Orthorhombic CsLi2Bi from first principles

This crystal was built from CsLi2Sb (Pmmn; itself a constructed crystal) by replacing Sb by Bi.

Structure relaxed by r2SCAN in our DFT code. Also run on that structure: the hybrid HSE06 (VASP). Relaxed separately: PBEsol (our DFT code).

Computing times, on virtual CPUs of a shared AMD EPYC server
Method | k-points | One run
r2SCAN (our DFT code) | 5×3×4 | 47 s on 1 CPU
PBEsol (our DFT code) | 5×3×4 | 23 s on 1 CPU
rMS-RPBEl (VASP) | 5×3×4 | not given
HSE06 (VASP) | 3×2×2 | not given
DD-r2SCANH+SOC (our DFT code) | 3×2×2 | 3.5 min on 2 CPUs
One run is the wall time to compute the 8-atom cell from scratch, at fixed geometry with those k-points, plus any analysis of its bands, orbitals and charges, which differs between methods. One run of DD-r2SCANH+SOC (our DFT code) leaves out the run for its permittivity.

Spin-orbit coupling is left out of the properties listed below, though the crystal holds Bi.

Property | Method and value
Band gap (eV) | r2SCAN gives 0.77, HSE06 gives 0.87, PBEsol gives 0.41
Formation energy (eV/atom) | r2SCAN gives −0.625, PBEsol gives −0.517
Volume per atom (Å³) | r2SCAN gives 33.78, PBEsol gives 32.47
Bulk modulus (GPa) | PBEsol gives 15
Harmonic-mean electron mass (m_e) | r2SCAN gives 0.176, PBEsol gives 0.128

In r2SCAN the gap is direct; the valence edge is mainly Bi p; the conduction edge is mainly Cs s and Bi s.

At 0 K, r2SCAN finds no imaginary vibration at the zone centre, though the machine-learned potential SevenNet-0 finds a vibration that is very soft or unstable.

The crystal is orthorhombic (Pmmn). Its primitive cell in JSON:
{"lattice_angstrom": [[4.9166, 0.0, 0.0], [0.0, 7.6577, 0.0], [0.0, 0.0, 7.1774]], "species": ["Li", "Li", "Li", "Li", "Bi", "Bi", "Cs", "Cs"], "fractional": [[0.5, 0.3135, 0.5787], [0.0, 0.1865, 0.4213], [0.5, 0.6865, 0.5787], [0.0, 0.8135, 0.4213], [0.5, 0.0, 0.3579], [0.0, 0.5, 0.6421], [0.5, 0.5, 0.101], [0.0, 0.0, 0.899]]}